Relaxed structures from a DFT study of AlMeCl2 adsorbed on Ru(0001), with a full layer of H in fcc hollows

They can include metastable forms and reference structures, such as a clean host or a free molecule. Learned potentials proposed many of the starting structures, and made any amorphous part.

A slab (AlCCl2H19Ru64), relaxed in r2SCAN+rVV10 with the first 32 atoms held:
87
Lattice="10.788 0 0 -5.394 9.3427 0 0 0 28" pbc="T T F"
Ru 0 1.557 5
Ru 2.697 1.557 5
Ru 5.394 1.557 5
Ru 8.091 1.557 5
Ru -1.349 3.893 5
Ru 1.349 3.893 5
Ru 4.045 3.893 5
Ru 6.743 3.893 5
Ru -2.697 6.229 5
Ru 0 6.229 5
Ru 2.697 6.229 5
Ru 5.394 6.229 5
Ru -4.045 8.564 5
Ru -1.349 8.564 5
Ru 1.349 8.564 5
Ru 4.045 8.564 5
Ru 1.349 0.779 7.126
Ru 4.045 0.779 7.126
Ru 6.743 0.779 7.126
Ru 9.44 0.779 7.126
Ru 0 3.114 7.126
Ru 2.697 3.114 7.126
Ru 5.394 3.114 7.126
Ru 8.091 3.114 7.126
Ru -1.349 5.45 7.126
Ru 1.349 5.45 7.126
Ru 4.045 5.45 7.126
Ru 6.743 5.45 7.126
Ru -2.697 7.786 7.126
Ru 0 7.786 7.126
Ru 2.697 7.786 7.126
Ru 5.394 7.786 7.126
Ru 0.005 1.554 9.231
Ru 2.702 1.556 9.224
Ru 5.399 1.552 9.23
Ru 8.093 1.551 9.248
Ru -1.343 3.888 9.217
Ru 1.355 3.89 9.238
Ru 4.05 3.885 9.225
Ru 6.748 3.893 9.235
Ru -2.694 6.228 9.242
Ru 0.007 6.227 9.235
Ru 2.702 6.228 9.231
Ru 5.398 6.226 9.235
Ru -4.036 8.564 9.231
Ru -1.344 8.564 9.229
Ru 1.352 8.564 9.232
Ru 4.051 8.561 9.233
Ru 1.346 0.772 11.331
Ru 6.761 0.773 11.338
Ru 9.45 0.771 11.34
Ru 0.001 3.113 11.334
Ru 2.704 3.121 11.327
Ru 5.407 3.122 11.329
Ru 8.101 3.115 11.336
Ru -1.341 5.442 11.333
Ru 1.359 5.445 11.338
Ru 4.053 5.442 11.335
Ru 6.75 5.446 11.343
Ru -2.698 7.773 11.332
Ru 0.017 7.767 11.326
Ru 2.702 7.784 11.338
Ru 5.407 7.783 11.337
Ru 4.059 0.769 11.404
H -1.317 6.958 12.341
H 2.731 0.077 12.383
H 1.342 2.335 12.351
H 4.075 2.28 12.372
H 9.443 2.326 12.374
H 6.765 2.388 12.352
H -2.685 4.675 12.378
H 0.013 4.663 12.372
H 2.704 4.668 12.376
H 5.399 4.662 12.379
H 1.36 7.01 12.38
H 4.056 6.999 12.366
H 6.737 6.99 12.378
H -5.373 9.338 12.381
H -0.117 9.321 12.399
H 2.741 9.32 12.372
Al 4.28 0.648 14.389
H 2.107 1.977 14.664
H 3.498 3.078 14.669
Cl 6.378 0.874 14.771
Cl -1.795 8.019 14.848
C 3.141 2.098 14.993
H 3.143 2.087 16.088

A slab (AlCCl2H19Ru64), relaxed in r2SCAN+rVV10 with the first 32 atoms held:
87
Lattice="10.788 0 0 -5.394 9.3427 0 0 0 28" pbc="T T F"
Ru 0 1.557 5
Ru 2.697 1.557 5
Ru 5.394 1.557 5
Ru 8.091 1.557 5
Ru -1.349 3.893 5
Ru 1.349 3.893 5
Ru 4.045 3.893 5
Ru 6.743 3.893 5
Ru -2.697 6.229 5
Ru 0 6.229 5
Ru 2.697 6.229 5
Ru 5.394 6.229 5
Ru -4.045 8.564 5
Ru -1.349 8.564 5
Ru 1.349 8.564 5
Ru 4.045 8.564 5
Ru 1.349 0.779 7.126
Ru 4.045 0.779 7.126
Ru 6.743 0.779 7.126
Ru 9.44 0.779 7.126
Ru 0 3.114 7.126
Ru 2.697 3.114 7.126
Ru 5.394 3.114 7.126
Ru 8.091 3.114 7.126
Ru -1.349 5.45 7.126
Ru 1.349 5.45 7.126
Ru 4.045 5.45 7.126
Ru 6.743 5.45 7.126
Ru -2.697 7.786 7.126
Ru 0 7.786 7.126
Ru 2.697 7.786 7.126
Ru 5.394 7.786 7.126
Ru 0.007 1.552 9.242
Ru 2.703 1.553 9.234
Ru 5.398 1.555 9.232
Ru 8.096 1.554 9.231
Ru -1.346 3.888 9.221
Ru 1.353 3.892 9.232
Ru 4.051 3.888 9.226
Ru 6.747 3.891 9.232
Ru -2.695 6.229 9.242
Ru 0.006 6.224 9.232
Ru 2.702 6.227 9.233
Ru 5.398 6.224 9.231
Ru -4.039 8.562 9.235
Ru -1.344 8.564 9.234
Ru 1.354 8.562 9.227
Ru 4.049 8.561 9.232
Ru 1.349 0.773 11.334
Ru 6.756 0.772 11.334
Ru 9.442 0.772 11.339
Ru 0 3.115 11.334
Ru 2.703 3.12 11.331
Ru 5.401 3.116 11.333
Ru 8.101 3.112 11.336
Ru -1.339 5.44 11.332
Ru 1.354 5.445 11.338
Ru 4.054 5.443 11.337
Ru 6.745 5.442 11.341
Ru -2.695 7.775 11.335
Ru 0.014 7.776 11.33
Ru 2.701 7.782 11.338
Ru 5.404 7.784 11.338
Ru 4.039 0.766 11.372
H 1.349 2.382 12.34
H -1.305 6.969 12.34
H 2.789 0.034 12.443
H 5.398 -0.001 12.361
H -1.335 2.326 12.375
H 4.052 2.323 12.358
H 6.751 2.329 12.365
H -2.69 4.671 12.374
H 0.011 4.666 12.377
H 2.705 4.665 12.376
H 5.402 4.664 12.381
H 1.357 7 12.376
H 4.053 7 12.368
H 6.729 6.991 12.371
H 2.703 9.337 12.38
H 5.377 9.32 12.369
Al 3.217 0.292 14.576
H 5.723 0.831 14.687
H 4.772 2.327 14.697
Cl 1.319 1.188 14.887
Cl -2.202 7.544 14.921
C 4.803 1.294 15.046
H 4.849 1.315 16.141

A slab (AlCCl2H19Ru64), relaxed in r2SCAN+rVV10 with the first 32 atoms held:
87
Lattice="10.788 0 0 -5.394 9.3427 0 0 0 28" pbc="T T F"
Ru 0 1.557 5
Ru 2.697 1.557 5
Ru 5.394 1.557 5
Ru 8.091 1.557 5
Ru -1.349 3.893 5
Ru 1.349 3.893 5
Ru 4.045 3.893 5
Ru 6.743 3.893 5
Ru -2.697 6.229 5
Ru 0 6.229 5
Ru 2.697 6.229 5
Ru 5.394 6.229 5
Ru -4.045 8.564 5
Ru -1.349 8.564 5
Ru 1.349 8.564 5
Ru 4.045 8.564 5
Ru 1.349 0.779 7.126
Ru 4.045 0.779 7.126
Ru 6.743 0.779 7.126
Ru 9.44 0.779 7.126
Ru 0 3.114 7.126
Ru 2.697 3.114 7.126
Ru 5.394 3.114 7.126
Ru 8.091 3.114 7.126
Ru -1.349 5.45 7.126
Ru 1.349 5.45 7.126
Ru 4.045 5.45 7.126
Ru 6.743 5.45 7.126
Ru -2.697 7.786 7.126
Ru 0 7.786 7.126
Ru 2.697 7.786 7.126
Ru 5.394 7.786 7.126
Ru 0.005 1.552 9.23
Ru 2.699 1.551 9.247
Ru 5.398 1.554 9.232
Ru 8.096 1.555 9.224
Ru -1.344 3.885 9.225
Ru 1.353 3.893 9.235
Ru 4.051 3.888 9.216
Ru 6.748 3.89 9.238
Ru -2.692 6.228 9.231
Ru 0.004 6.226 9.235
Ru 2.7 6.228 9.242
Ru 5.401 6.227 9.235
Ru -4.042 8.564 9.232
Ru -1.343 8.561 9.233
Ru 1.358 8.564 9.231
Ru 4.05 8.564 9.229
Ru 1.366 0.773 11.337
Ru 4.055 0.771 11.34
Ru 6.74 0.771 11.331
Ru 0.012 3.122 11.329
Ru 2.707 3.115 11.336
Ru 5.395 3.113 11.334
Ru 8.098 3.121 11.327
Ru -1.341 5.442 11.335
Ru 1.356 5.446 11.343
Ru 4.053 5.442 11.333
Ru 6.752 5.445 11.338
Ru -2.692 7.784 11.338
Ru 0.013 7.783 11.337
Ru 2.696 7.773 11.332
Ru 5.41 7.768 11.326
Ru 9.451 0.769 11.404
H 6.735 2.336 12.35
H 4.077 6.958 12.34
H 8.127 0.076 12.384
H 4.048 2.326 12.374
H 9.469 2.278 12.374
H 1.372 2.386 12.351
H -2.69 4.669 12.375
H 0.004 4.663 12.379
H 2.709 4.674 12.378
H 5.407 4.663 12.372
H -4.034 7.009 12.38
H -1.338 6.999 12.366
H 1.343 6.99 12.378
H -2.657 9.322 12.373
H 0.02 9.339 12.381
H 5.282 9.323 12.397
Al 9.631 0.651 14.393
H 8.751 3.057 14.64
H 7.413 1.894 14.668
Cl 0.93 0.926 14.79
Cl 3.599 8.006 14.848
C 8.444 2.067 14.985
H 8.457 2.079 16.08

A slab (AlCCl2H19Ru64), relaxed in r2SCAN+rVV10 with the first 32 atoms held:
87
Lattice="10.788 0 0 -5.394 9.3427 0 0 0 28" pbc="T T F"
Ru 0 1.557 5
Ru 2.697 1.557 5
Ru 5.394 1.557 5
Ru 8.091 1.557 5
Ru -1.349 3.893 5
Ru 1.349 3.893 5
Ru 4.045 3.893 5
Ru 6.743 3.893 5
Ru -2.697 6.229 5
Ru 0 6.229 5
Ru 2.697 6.229 5
Ru 5.394 6.229 5
Ru -4.045 8.564 5
Ru -1.349 8.564 5
Ru 1.349 8.564 5
Ru 4.045 8.564 5
Ru 1.349 0.779 7.126
Ru 4.045 0.779 7.126
Ru 6.743 0.779 7.126
Ru 9.44 0.779 7.126
Ru 0 3.114 7.126
Ru 2.697 3.114 7.126
Ru 5.394 3.114 7.126
Ru 8.091 3.114 7.126
Ru -1.349 5.45 7.126
Ru 1.349 5.45 7.126
Ru 4.045 5.45 7.126
Ru 6.743 5.45 7.126
Ru -2.697 7.786 7.126
Ru 0 7.786 7.126
Ru 2.697 7.786 7.126
Ru 5.394 7.786 7.126
Ru 0.002 1.557 9.236
Ru 2.704 1.556 9.217
Ru 5.403 1.553 9.247
Ru 8.094 1.551 9.231
Ru -1.344 3.89 9.233
Ru 1.351 3.891 9.239
Ru 4.052 3.891 9.231
Ru 6.747 3.893 9.233
Ru -2.693 6.224 9.233
Ru 0.009 6.229 9.225
Ru 2.701 6.225 9.225
Ru 5.397 6.229 9.232
Ru -4.042 8.56 9.241
Ru -1.344 8.561 9.234
Ru 1.355 8.562 9.23
Ru 4.049 8.559 9.229
Ru 1.358 0.779 11.333
Ru 4.047 0.778 11.336
Ru 6.748 0.785 11.335
Ru 9.453 0.79 11.326
Ru 0.006 3.113 11.342
Ru 2.704 3.106 11.334
Ru 5.402 3.113 11.341
Ru 8.098 3.105 11.337
Ru -1.338 5.448 11.335
Ru 1.348 5.44 11.327
Ru 4.058 5.439 11.331
Ru 6.747 5.451 11.339
Ru -2.69 7.781 11.34
Ru -0.006 7.779 11.33
Ru 5.412 7.778 11.332
Ru 2.707 7.79 11.402
H 0.037 0.035 12.339
H -0.046 9.321 12.348
H 1.359 2.334 12.375
H 4.061 2.327 12.376
H 9.44 2.328 12.382
H 6.749 2.368 12.372
H -2.685 4.668 12.366
H 0.006 4.665 12.376
H 2.711 4.652 12.354
H 5.399 4.676 12.379
H -4.02 6.996 12.378
H -1.334 7.002 12.378
H 3.98 6.987 12.381
H 1.387 7.054 12.371
H 2.774 9.235 12.404
H -2.696 9.335 12.374
Al 2.712 8.051 14.405
H 2.699 5.505 14.671
H 1.034 6.117 14.653
Cl 6.842 0.395 14.787
Cl 4.755 8.469 14.856
C 2.051 6.324 14.992
H 2.042 6.326 16.088

A slab (AlCCl2H19Ru64), relaxed in rev-vdW-DF2 with the first 32 atoms held:
87
Lattice="10.8452 0 0 -5.4226 9.3922 0 0 0 28.1484" pbc="T T F"
Ru 0 1.565 5.027
Ru 2.711 1.565 5.027
Ru 5.423 1.565 5.027
Ru 8.134 1.565 5.027
Ru -1.356 3.914 5.027
Ru 1.356 3.914 5.027
Ru 4.066 3.914 5.027
Ru 6.779 3.914 5.027
Ru -2.711 6.262 5.027
Ru 0 6.262 5.027
Ru 2.711 6.262 5.027
Ru 5.423 6.262 5.027
Ru -4.066 8.609 5.027
Ru -1.356 8.609 5.027
Ru 1.356 8.609 5.027
Ru 4.066 8.609 5.027
Ru 1.356 0.783 7.164
Ru 4.066 0.783 7.164
Ru 6.779 0.783 7.164
Ru 9.49 0.783 7.164
Ru 0 3.131 7.164
Ru 2.711 3.131 7.164
Ru 5.423 3.131 7.164
Ru 8.134 3.131 7.164
Ru -1.356 5.479 7.164
Ru 1.356 5.479 7.164
Ru 4.066 5.479 7.164
Ru 6.779 5.479 7.164
Ru -2.711 7.827 7.164
Ru 0 7.827 7.164
Ru 2.711 7.827 7.164
Ru 5.423 7.827 7.164
Ru 0.004 1.561 9.28
Ru 2.714 1.56 9.289
Ru 5.427 1.562 9.281
Ru 8.14 1.562 9.276
Ru -1.351 3.908 9.275
Ru 1.361 3.913 9.283
Ru 4.073 3.909 9.269
Ru 6.784 3.911 9.284
Ru -2.706 6.26 9.28
Ru 0.004 6.259 9.283
Ru 2.715 6.26 9.286
Ru 5.429 6.259 9.282
Ru -4.063 8.608 9.28
Ru -1.351 8.606 9.281
Ru 1.363 8.608 9.278
Ru 4.072 8.609 9.279
Ru 1.371 0.777 11.393
Ru 4.074 0.776 11.399
Ru 6.778 0.776 11.391
Ru 9.5 0.775 11.445
Ru 0.01 3.135 11.389
Ru 2.72 3.13 11.394
Ru 5.424 3.129 11.394
Ru 8.141 3.135 11.387
Ru -1.349 5.472 11.395
Ru 1.363 5.475 11.4
Ru 4.074 5.472 11.392
Ru 6.787 5.475 11.398
Ru -2.707 7.825 11.398
Ru 0.011 7.824 11.396
Ru 2.711 7.816 11.39
Ru 5.436 7.814 11.388
H 8.164 0.04 12.448
H 4.072 2.341 12.442
H 6.775 2.347 12.422
H 9.509 2.307 12.442
H 1.376 2.38 12.422
H -2.704 4.692 12.444
H 0.007 4.689 12.446
H 2.721 4.696 12.444
H 5.433 4.691 12.441
H -4.057 7.042 12.447
H -1.346 7.037 12.436
H 1.358 7.033 12.446
H 4.084 7.008 12.414
H -2.685 9.378 12.444
H 0.014 9.389 12.447
H 5.358 9.385 12.454
Al 9.695 0.629 14.658
H 8.572 2.949 14.74
H 7.343 1.649 14.769
Cl 0.908 1.109 14.982
Cl 3.831 7.964 15.021
C 8.34 1.946 15.126
H 8.301 2.006 16.227

A slab (AlCCl2H19Ru64), relaxed in vdW-DF2 with the first 32 atoms held:
87
Lattice="11.1785 0 0 -5.5893 9.6809 0 0 0 29.0136" pbc="T T F"
Ru 0 1.613 5.181
Ru 2.795 1.613 5.181
Ru 5.589 1.613 5.181
Ru 8.384 1.613 5.181
Ru -1.398 4.034 5.181
Ru 1.398 4.034 5.181
Ru 4.191 4.034 5.181
Ru 6.987 4.034 5.181
Ru -2.795 6.455 5.181
Ru 0 6.455 5.181
Ru 2.795 6.455 5.181
Ru 5.589 6.455 5.181
Ru -4.191 8.874 5.181
Ru -1.398 8.874 5.181
Ru 1.398 8.874 5.181
Ru 4.191 8.874 5.181
Ru 1.398 0.807 7.384
Ru 4.191 0.807 7.384
Ru 6.987 0.807 7.384
Ru 9.782 0.807 7.384
Ru 0 3.227 7.384
Ru 2.795 3.227 7.384
Ru 5.589 3.227 7.384
Ru 8.384 3.227 7.384
Ru -1.398 5.647 7.384
Ru 1.398 5.647 7.384
Ru 4.191 5.647 7.384
Ru 6.987 5.647 7.384
Ru -2.795 8.068 7.384
Ru 0 8.068 7.384
Ru 2.795 8.068 7.384
Ru 5.589 8.068 7.384
Ru 0.006 1.61 9.565
Ru 2.8 1.61 9.569
Ru 5.595 1.611 9.566
Ru 8.389 1.611 9.566
Ru -1.392 4.031 9.565
Ru 1.403 4.031 9.566
Ru 4.198 4.03 9.564
Ru 6.992 4.031 9.566
Ru -2.789 6.45 9.566
Ru 0.005 6.451 9.567
Ru 2.8 6.45 9.566
Ru 5.595 6.451 9.568
Ru -4.187 8.871 9.566
Ru -1.391 8.871 9.566
Ru 1.402 8.872 9.565
Ru 4.198 8.871 9.565
Ru 1.404 0.803 11.745
Ru 4.2 0.802 11.748
Ru 6.99 0.803 11.746
Ru 9.791 0.801 11.747
Ru 0.007 3.225 11.745
Ru 2.802 3.226 11.746
Ru 5.594 3.224 11.748
Ru 8.389 3.226 11.746
Ru -1.392 5.643 11.748
Ru 1.405 5.643 11.748
Ru 4.197 5.641 11.746
Ru 6.995 5.643 11.747
Ru -2.788 8.064 11.747
Ru 0.007 8.065 11.748
Ru 2.799 8.062 11.745
Ru 5.596 8.063 11.745
H 11.171 0.003 12.789
H -1.392 2.415 12.763
H 1.405 2.428 12.76
H 4.196 2.416 12.77
H 6.994 2.416 12.768
H -2.788 4.835 12.773
H 0.007 4.835 12.77
H 2.801 4.837 12.772
H 5.595 4.84 12.769
H -4.18 7.254 12.764
H -1.391 7.257 12.769
H 1.405 7.258 12.77
H 4.188 7.25 12.758
H -2.782 9.673 12.763
H 0.008 9.678 12.773
H 2.802 9.679 12.764
H 8.544 0.569 15.366
H 9.481 2.079 15.366
Al 11.034 0.07 15.692
Cl 1.76 1.012 15.76
C 9.381 1.095 15.83
Cl 5.452 7.626 15.764
H 9.136 1.248 16.886
